Relaxed crystal structures

CsYHgSe3 (Cmcm), relaxed in PBE:
{"group": "Cmcm", "cell": {"a": 4.3, "b": 16.393, "c": 11.162}, "sites": [["Cs", "4c", 0, 0.2553, 0.25], ["Y", "4a", 0, 0, 0], ["Hg", "4c", 0, 0.5453, 0.25], ["Se", "4c", 0, 0.9396, 0.25], ["Se", "8f", 0, 0.3822, 0.5408]]}

SrLuCuS3 (Cmcm), relaxed in PBE:
{"group": "Cmcm", "cell": {"a": 3.903, "b": 13.042, "c": 10.064}, "sites": [["Sr", "4c", 0, 0.2507, 0.25], ["Lu", "4a", 0, 0, 0], ["Cu", "4c", 0, 0.5272, 0.25], ["S", "4c", 0, 0.924, 0.25], ["S", "8f", 0, 0.3654, 0.5653]]}

NaZrSiN3 (Cmcm), relaxed in PBE:
{"group": "Cmcm", "cell": {"a": 3.206, "b": 11.304, "c": 9.35}, "sites": [["Na", "4c", 0, 0.2535, 0.25], ["Zr", "4a", 0, 0, 0], ["Si", "4c", 0, 0.53, 0.25], ["N", "4c", 0, 0.9448, 0.25], ["N", "8f", 0, 0.3955, 0.5914]]}

LaBeZrN3 (Cmcm), relaxed in PBE:
{"group": "Cmcm", "cell": {"a": 3.304, "b": 11.021, "c": 8.359}, "sites": [["La", "4c", 0, 0.2592, 0.25], ["Zr", "4a", 0, 0, 0], ["Be", "4c", 0, 0.536, 0.25], ["N", "4c", 0, 0.9379, 0.25], ["N", "8f", 0, 0.3778, 0.5806]]}

BeAlThN3 (Cmcm), relaxed in PBE:
{"group": "Cmcm", "cell": {"a": 3.239, "b": 10.512, "c": 7.478}, "sites": [["Th", "4c", 0, 0.2616, 0.25], ["Al", "4a", 0, 0, 0], ["Be", "4c", 0, 0.5389, 0.25], ["N", "4c", 0, 0.9489, 0.25], ["N", "8f", 0, 0.3706, 0.563]]}

NaBeWN3 (Cmcm), relaxed in PBE:
{"group": "Cmcm", "cell": {"a": 3.025, "b": 11.186, "c": 7.961}, "sites": [["Na", "4c", 0, 0.2646, 0.25], ["W", "4a", 0, 0, 0], ["Be", "4c", 0, 0.5392, 0.25], ["N", "4c", 0, 0.9531, 0.25], ["N", "8f", 0, 0.3873, 0.5645]]}
